Relaxed surfaces of ZrBr3 (Fddd)

Miller indices refer to the conventional cell with roughly a = 8.1 Å, b = 11.0 Å, c = 22.3 Å. A slab's termination, or an adsorbate's site, needn't be the most stable one. Unless it was free, the lattice is the bulk crystal's, which may come from another functional.

A (111) slab with H added as an adsorbate (24 Br, 1 H and 8 Zr atoms, net moment 1 μB), relaxed in r2SCAN with the first 22 atoms held:
33
Lattice="6.7955 0 0 -2.391 11.64 0 0 0 26.9313" pbc="T T F"
Br 3.462 6.3 6.166
Br 0.44 8.431 6.773
Br 3.893 10.307 7.367
Br 2.876 0.334 7.801
Br -0.463 2.258 8.139
Zr 1.833 6.598 8.052
Zr 1.758 9.603 8.755
Br 2.849 4.112 9.024
Br -0.387 5.68 9.183
Zr 0.75 0.276 9.392
Br 3.008 7.683 10.093
Zr 0.683 3.272 10.292
Br -0.385 9.527 10.336
Br 2.99 11.216 10.752
Br 1.957 1.305 11.493
Br 5.413 3.207 11.941
Br 1.76 4.815 12.49
Br 5.216 6.716 12.938
Br 1.791 8.445 13.679
Zr -0.306 4.749 14.14
Br -1.628 10.134 14.096
Br 4.165 0.339 14.338
Zr -0.367 7.736 15.043
Br 0.772 2.315 15.15
Br 4.33 3.856 15.428
Zr 3.018 10.074 15.774
Br 0.796 5.727 16.315
Zr 5.399 1.423 16.411
Br 4.259 7.691 16.624
H 2.185 11.4 16.865
Br 0.875 9.18 17.107
Br -2.099 11.306 17.548
Br 4.297 2.046 18.576

A (111) slab with H added as an adsorbate (24 Br, 1 H and 8 Zr atoms, net moment 1 μB), relaxed in r2SCAN with the first 22 atoms held:
33
Lattice="6.7955 0 0 -2.391 11.64 0 0 0 26.9313" pbc="T T F"
Br 3.462 6.3 6.166
Br 0.44 8.431 6.773
Br 3.893 10.307 7.367
Br 2.876 0.334 7.801
Br -0.463 2.258 8.139
Zr 1.833 6.598 8.052
Zr 1.758 9.603 8.755
Br 2.849 4.112 9.024
Br -0.387 5.68 9.183
Zr 0.75 0.276 9.392
Br 3.008 7.683 10.093
Zr 0.683 3.272 10.292
Br -0.385 9.527 10.336
Br 2.99 11.216 10.752
Br 1.957 1.305 11.493
Br 5.413 3.207 11.941
Br 1.76 4.815 12.49
Br 5.216 6.716 12.938
Br 1.791 8.445 13.679
Zr -0.306 4.749 14.14
Br -1.628 10.134 14.096
Br 4.165 0.339 14.338
Br 0.576 2.284 15.043
Zr -0.391 7.736 15.053
Br 4.222 4.053 15.402
Zr 2.993 10.034 15.613
Br 0.791 5.745 16.312
Zr 5.148 1.739 16.582
Br 4.257 7.733 16.637
Br 0.88 9.338 17.042
H 6.091 2.868 17.678
Br 4.095 11.339 17.663
Br 3.158 1.619 18.071

A (111) slab with OH added as an adsorbate (24 Br, 1 H, 1 O and 8 Zr atoms), relaxed in r2SCAN with the first 22 atoms held:
34
Lattice="6.7955 0 0 -2.391 11.64 0 0 0 26.9313" pbc="T T F"
Br 3.462 6.3 6.166
Br 0.44 8.431 6.773
Br 3.893 10.307 7.367
Br 2.876 0.334 7.801
Br -0.463 2.258 8.139
Zr 1.833 6.598 8.052
Zr 1.758 9.603 8.755
Br 2.849 4.112 9.024
Br -0.387 5.68 9.183
Zr 0.75 0.276 9.392
Br 3.008 7.683 10.093
Zr 0.683 3.272 10.292
Br -0.385 9.527 10.336
Br 2.99 11.216 10.752
Br 1.957 1.305 11.493
Br 5.413 3.207 11.941
Br 1.76 4.815 12.49
Br 5.216 6.716 12.938
Br 1.791 8.445 13.679
Zr -0.306 4.749 14.14
Br -1.628 10.134 14.096
Br 4.165 0.339 14.338
Br 0.508 2.248 15.015
Zr -0.406 7.7 15.062
Br 4.147 4.067 15.335
Zr 2.967 9.918 15.526
Br 0.795 5.707 16.347
Zr 5.135 1.921 16.646
Br 4.226 7.715 16.645
Br 0.867 9.305 17.033
Br 3.948 11.331 17.565
Br 2.95 1.52 17.851
O 6.009 2.951 17.964
H 0.04 3.327 18.273

A (111) slab (24 Br and 8 Zr atoms), relaxed in r2SCAN with the first 22 atoms held:
32
Lattice="6.7955 0 0 -2.391 11.64 0 0 0 26.9313" pbc="T T F"
Br 3.462 6.3 6.166
Br 0.44 8.431 6.773
Br 3.893 10.307 7.367
Br 2.876 0.334 7.801
Br -0.463 2.258 8.139
Zr 1.833 6.598 8.052
Zr 1.758 9.603 8.755
Br 2.849 4.112 9.024
Br -0.387 5.68 9.183
Zr 0.75 0.276 9.392
Br 3.008 7.683 10.093
Zr 0.683 3.272 10.292
Br -0.385 9.527 10.336
Br 2.99 11.216 10.752
Br 1.957 1.305 11.493
Br 5.413 3.207 11.941
Br 1.76 4.815 12.49
Br 5.216 6.716 12.938
Br 1.791 8.445 13.679
Zr -0.306 4.749 14.14
Br -1.628 10.134 14.096
Br 4.165 0.339 14.338
Zr -0.372 7.746 15.039
Br 0.758 2.343 15.252
Br 4.322 3.913 15.407
Zr 3.024 10.058 15.675
Br 0.84 5.765 16.292
Zr 5.338 1.419 16.381
Br 4.296 7.683 16.628
Br 0.887 9.355 17.061
Br 4.331 11.224 17.667
Br 3.678 1.702 18.242
